Relaxed structures: Fm-3m Cu(100) on Im-3m W(100)

8 cells of Cu(100) on 5 of W(100), with [010] along [02-1]; the film is strained by −1.1% and −1.1% in the plane and +1.4% along its normal. The learned potential PET-MAD placed the film on the substrate, for up to three pairs of terminations. DFT then relaxed up to 6 Å on each side of the interface, with the rest of the substrate held and the rest of the film rigid, and the same atoms of each slab alone.

The interface (Cu56W40), relaxed in r2SCAN+rVV10:
96
Lattice="3.1589 6.3177 0 -6.3177 3.1589 0 0 0 38.4" pbc="T T F"
W -1.573 1.579 7.38
W -4.732 4.738 7.38
W -1.573 4.738 7.38
W 1.586 4.738 7.38
W -1.573 7.897 7.38
W -6.315 3.159 8.775
W -3.156 3.159 8.775
W 0.002 3.159 8.775
W -3.156 6.318 8.775
W 0.002 6.318 8.775
W -1.579 1.58 10.426
W -4.738 4.738 10.426
W -1.579 4.738 10.426
W 1.58 4.738 10.426
W -1.579 7.897 10.426
W 0 0 11.969
W -3.159 3.159 11.969
W 0 3.159 11.969
W -3.159 6.318 11.969
W 0 6.318 11.969
W -1.587 1.577 13.569
W -4.731 4.743 13.569
W -1.576 4.732 13.569
W 1.579 4.739 13.566
W -1.583 7.905 13.568
W -3.159 3.16 15.09
W 0.018 3.154 15.147
W -3.153 6.337 15.147
W -0.006 6.3 15.147
W 3.14 6.325 15.146
W -1.628 1.609 16.721
W -4.688 4.71 16.722
W -1.61 4.689 16.724
W -1.551 7.948 16.719
W 1.58 4.741 16.773
W -3.16 3.152 18.203
W -0.212 0.2 18.305
W 0.219 2.966 18.305
W -0.199 6.107 18.305
W -2.963 6.539 18.306
Cu 1.572 4.751 19.997
Cu -0.922 4.028 20.299
Cu -4.02 5.427 20.314
Cu 0.852 7.247 20.303
Cu -2.26 8.632 20.318
Cu -0.004 1.591 20.478
Cu -1.582 6.334 20.478
Cu -3.171 3.175 20.654
Cu 0.783 3.229 22.105
Cu 0.048 5.54 22.102
Cu 2.359 6.279 22.107
Cu -3.22 7.123 22.109
Cu -1.545 2.385 22.233
Cu -4.787 3.964 22.239
Cu -2.374 4.795 22.235
Cu -0.795 7.87 22.237
Cu -0.008 1.595 23.981
Cu -3.165 3.174 23.983
Cu -0.775 3.982 23.976
Cu 1.572 4.753 23.961
Cu -3.973 5.565 23.976
Cu -1.585 6.332 23.981
Cu 0.802 7.101 23.976
Cu -2.397 8.684 23.977
Cu -1.586 2.385 25.77
Cu 0.783 3.174 25.77
Cu -4.745 3.964 25.77
Cu -2.376 4.754 25.77
Cu -0.007 5.543 25.77
Cu 2.363 6.333 25.77
Cu -3.165 7.123 25.77
Cu -0.796 7.913 25.77
Cu -0.006 1.596 27.55
Cu -3.165 3.175 27.55
Cu -0.796 3.965 27.55
Cu 1.573 4.755 27.55
Cu -3.955 5.545 27.55
Cu -1.586 6.334 27.55
Cu 0.783 7.124 27.55
Cu -2.375 8.704 27.55
Cu -1.587 2.384 29.35
Cu 0.782 3.174 29.35
Cu -4.746 3.963 29.35
Cu -2.377 4.753 29.35
Cu -0.008 5.543 29.35
Cu 2.361 6.333 29.35
Cu -3.167 7.122 29.35
Cu -0.798 7.912 29.35
Cu -0.008 1.595 31.094
Cu -3.167 3.174 31.094
Cu -0.798 3.964 31.094
Cu 1.571 4.754 31.094
Cu -3.957 5.543 31.094
Cu -1.588 6.333 31.094
Cu 0.781 7.123 31.094
Cu -2.377 8.702 31.094

The strained slab of Fm-3m Cu(100) alone (Cu56), relaxed in r2SCAN+rVV10:
56
Lattice="3.1589 6.3177 0 -6.3177 3.1589 0 0 0 24" pbc="T T F"
Cu -0.008 1.598 6.596
Cu -3.165 3.179 6.597
Cu -0.795 3.968 6.596
Cu 1.574 4.759 6.596
Cu -3.957 5.547 6.597
Cu -1.588 6.337 6.596
Cu 0.781 7.127 6.596
Cu -2.374 8.706 6.596
Cu -1.586 2.389 8.361
Cu 0.783 3.179 8.361
Cu -4.745 3.968 8.362
Cu -2.376 4.758 8.361
Cu -0.007 5.547 8.361
Cu 2.362 6.337 8.361
Cu -3.166 7.127 8.361
Cu -0.796 7.916 8.361
Cu -0.007 1.599 10.188
Cu -3.165 3.178 10.188
Cu -0.796 3.968 10.188
Cu 1.573 4.758 10.188
Cu -3.955 5.548 10.188
Cu -1.586 6.337 10.188
Cu 0.783 7.127 10.188
Cu -2.376 8.707 10.188
Cu -1.585 2.389 12.002
Cu 0.784 3.178 12.002
Cu -4.744 3.968 12.002
Cu -2.375 4.758 12.002
Cu -0.006 5.548 12.002
Cu 2.363 6.337 12.002
Cu -3.165 7.127 12.002
Cu -0.796 7.917 12.002
Cu -0.006 1.6 13.782
Cu -3.164 3.18 13.782
Cu -0.795 3.969 13.782
Cu 1.574 4.759 13.782
Cu -3.954 5.549 13.782
Cu -1.585 6.338 13.782
Cu 0.784 7.128 13.782
Cu -2.375 8.708 13.782
Cu -1.587 2.388 15.582
Cu 0.783 3.178 15.582
Cu -4.745 3.968 15.582
Cu -2.376 4.757 15.582
Cu -0.007 5.547 15.582
Cu 2.362 6.337 15.582
Cu -3.166 7.126 15.582
Cu -0.797 7.916 15.582
Cu -0.008 1.599 17.326
Cu -3.166 3.178 17.326
Cu -0.797 3.968 17.326
Cu 1.572 4.758 17.326
Cu -3.956 5.547 17.326
Cu -1.587 6.337 17.326
Cu 0.782 7.127 17.326
Cu -2.377 8.706 17.326
